Relaxed structures: SrMg5P4

One point defect at a time was put into SrMg5P4: P vacancy (7-fold site); P vacancy (4-fold site); Sr interstitial. The perfect cell has 40 atoms. Its lattice was held, and the atoms relaxed.

A neutral P vacancy (7-fold site) in SrMg5P4 (P-3m1), 40-atom cell, spin-polarized, relaxed in r2SCAN:
{"group": "P3m1", "cell": {"a": 8.443, "c": 13.798}, "sites": [["Mg", "1a", 0, 0, 0.1914], ["Mg", "1a", 0, 0, 0.662], ["Mg", "1b", "1/3", "2/3", 0.491], ["Mg", "1c", "2/3", "1/3", 0.3295], ["Mg", "1c", "2/3", "1/3", 0.8042], ["Mg", "3d", 0.0038, 0.5019, 0.2], ["Mg", "3d", 0.0067, 0.5034, 0.6658], ["Mg", "3d", 0.1502, 0.3004, 0.3417], ["Mg", "3d", 0.1654, 0.3309, 0.8013], ["Mg", "3d", 0.3639, 0.182, 0.5015], ["P", "1a", 0, 0, 0.8574], ["P", "1c", "2/3", "1/3", 0.141], ["P", "1c", "2/3", "1/3", 0.6151], ["P", "3d", 0.0015, 0.5007, 0.8572], ["P", "3d", 0.1655, 0.3311, 0.6057], ["P", "3d", 0.1664, 0.3328, 0.1425], ["P", "3d", 0.5002, 0.0004, 0.3892], ["Sr", "1b", "1/3", "2/3", 0.0008], ["Sr", "3d", 0.3338, 0.1669, 0.0007]]}

A neutral P vacancy (7-fold site) in SrMg5P4 (P-3m1), 40-atom cell, spin-polarized, relaxed in PBEsol:
{"group": "P3m1", "cell": {"a": 8.418, "c": 13.652}, "sites": [["Mg", "1a", 0, 0, 0.189], ["Mg", "1a", 0, 0, 0.663], ["Mg", "1b", "1/3", "2/3", 0.491], ["Mg", "1c", "2/3", "1/3", 0.3298], ["Mg", "1c", "2/3", "1/3", 0.8058], ["Mg", "3d", 0.0034, 0.5017, 0.1992], ["Mg", "3d", 0.0072, 0.5036, 0.666], ["Mg", "3d", 0.1501, 0.3003, 0.3415], ["Mg", "3d", 0.1656, 0.3311, 0.8023], ["Mg", "3d", 0.3626, 0.1813, 0.5027], ["P", "1a", 0, 0, 0.8594], ["P", "1c", "2/3", "1/3", 0.139], ["P", "1c", "2/3", "1/3", 0.6152], ["P", "3d", 0.0018, 0.5009, 0.8591], ["P", "3d", 0.1652, 0.3304, 0.6032], ["P", "3d", 0.1665, 0.3331, 0.1406], ["P", "3d", 0.5, 0, 0.3904], ["Sr", "1b", "1/3", "2/3", 0.0009], ["Sr", "3d", 0.334, 0.167, 0.0004]]}

A neutral P vacancy (4-fold site) in SrMg5P4 (P-3m1), 40-atom cell, spin-polarized, relaxed in r2SCAN:
{"group": "P3m1", "cell": {"a": 8.443, "c": 13.798}, "sites": [["Mg", "1a", 0, 0, 0.1972], ["Mg", "1a", 0, 0, 0.6577], ["Mg", "1b", "1/3", "2/3", 0.4988], ["Mg", "1c", "2/3", "1/3", 0.3329], ["Mg", "1c", "2/3", "1/3", 0.8031], ["Mg", "3d", 0.0012, 0.5006, 0.6681], ["Mg", "3d", 0.0014, 0.5007, 0.1968], ["Mg", "3d", 0.1606, 0.3212, 0.804], ["Mg", "3d", 0.1661, 0.3322, 0.3338], ["Mg", "3d", 0.3384, 0.1692, 0.4998], ["P", "1a", 0, 0, 0.39], ["P", "1c", "2/3", "1/3", 0.1413], ["P", "1c", "2/3", "1/3", 0.6108], ["P", "3d", 0.1663, 0.3327, 0.1407], ["P", "3d", 0.167, 0.3341, 0.6112], ["P", "3d", 0.5001, 0.0001, 0.3889], ["P", "3d", 0.5003, 0.0006, 0.8587], ["Sr", "1b", "1/3", "2/3", 0.9971], ["Sr", "3d", 0.3385, 0.1693, 0.0016]]}

A neutral P vacancy (4-fold site) in SrMg5P4 (P-3m1), 40-atom cell, spin-polarized, relaxed in PBEsol (doubtful):
{"group": "P3m1", "cell": {"a": 8.418, "c": 13.652}, "sites": [["Mg", "1a", 0, 0, 0.1966], ["Mg", "1a", 0, 0, 0.6551], ["Mg", "1b", "1/3", "2/3", 0.4981], ["Mg", "1c", "2/3", "1/3", 0.3335], ["Mg", "1c", "2/3", "1/3", 0.8041], ["Mg", "3d", 0.0006, 0.5003, 0.6676], ["Mg", "3d", 0.002, 0.501, 0.1963], ["Mg", "3d", 0.1613, 0.3225, 0.8039], ["Mg", "3d", 0.166, 0.332, 0.3339], ["Mg", "3d", 0.3386, 0.1693, 0.4991], ["P", "1a", 0, 0, 0.3919], ["P", "1c", "2/3", "1/3", 0.1402], ["P", "1c", "2/3", "1/3", 0.6096], ["P", "3d", 0.0003, 0.5001, 0.3904], ["P", "3d", 0.1662, 0.3323, 0.1384], ["P", "3d", 0.1673, 0.3346, 0.6098], ["P", "3d", 0.5002, 0.0003, 0.861], ["Sr", "1b", "1/3", "2/3", 0.9984], ["Sr", "3d", 0.3407, 0.1703, 0.0035]]}

A neutral Sr interstitial in SrMg5P4 (P-3m1), 40-atom cell, relaxed in r2SCAN:
{"group": "P3m1", "cell": {"a": 8.443, "c": 13.798}, "sites": [["Mg", "1a", 0, 0, 0.4966], ["Mg", "1b", "1/3", "2/3", 0.3316], ["Mg", "1b", "1/3", "2/3", 0.8087], ["Mg", "1c", "2/3", "1/3", 0.1976], ["Mg", "1c", "2/3", "1/3", 0.6097], ["Mg", "3d", 0.0166, 0.5083, 0.49], ["Mg", "3d", 0.1657, 0.3314, 0.1996], ["Mg", "3d", 0.1798, 0.3596, 0.6597], ["Mg", "3d", 0.3342, 0.1671, 0.3357], ["Mg", "3d", 0.3828, 0.1914, 0.8032], ["P", "1b", "1/3", "2/3", 0.1461], ["P", "1b", "1/3", "2/3", 0.5988], ["P", "1c", "2/3", "1/3", 0.3975], ["P", "1c", "2/3", "1/3", 0.8929], ["P", "3d", 0.1667, 0.3334, 0.3909], ["P", "3d", 0.167, 0.3341, 0.8561], ["P", "3d", 0.3267, 0.1633, 0.6141], ["P", "3d", 0.3329, 0.1665, 0.1462], ["Sr", "1a", 0, 0, 0.0051], ["Sr", "1a", 0, 0, 0.7415], ["Sr", "3d", 0.0066, 0.5033, 0.0072]]}

A neutral Sr interstitial in SrMg5P4 (P-3m1), 40-atom cell, relaxed in PBEsol:
{"group": "P3m1", "cell": {"a": 8.418, "c": 13.652}, "sites": [["Mg", "1a", 0, 0, 0.4951], ["Mg", "1b", "1/3", "2/3", 0.3342], ["Mg", "1b", "1/3", "2/3", 0.8089], ["Mg", "1c", "2/3", "1/3", 0.1957], ["Mg", "1c", "2/3", "1/3", 0.6198], ["Mg", "3d", 0.0089, 0.5044, 0.491], ["Mg", "3d", 0.1656, 0.3313, 0.1991], ["Mg", "3d", 0.1805, 0.361, 0.659], ["Mg", "3d", 0.3341, 0.167, 0.335], ["Mg", "3d", 0.3813, 0.1907, 0.8047], ["P", "1b", "1/3", "2/3", 0.1451], ["P", "1b", "1/3", "2/3", 0.5947], ["P", "1c", "2/3", "1/3", 0.3972], ["P", "1c", "2/3", "1/3", 0.8954], ["P", "3d", 0.1662, 0.3323, 0.3926], ["P", "3d", 0.1664, 0.3327, 0.8573], ["P", "3d", 0.3262, 0.1631, 0.6127], ["P", "3d", 0.3327, 0.1663, 0.1431], ["Sr", "1a", 0, 0, 0.0046], ["Sr", "1a", 0, 0, 0.74], ["Sr", "3d", 0.0078, 0.5039, 0.007]]}
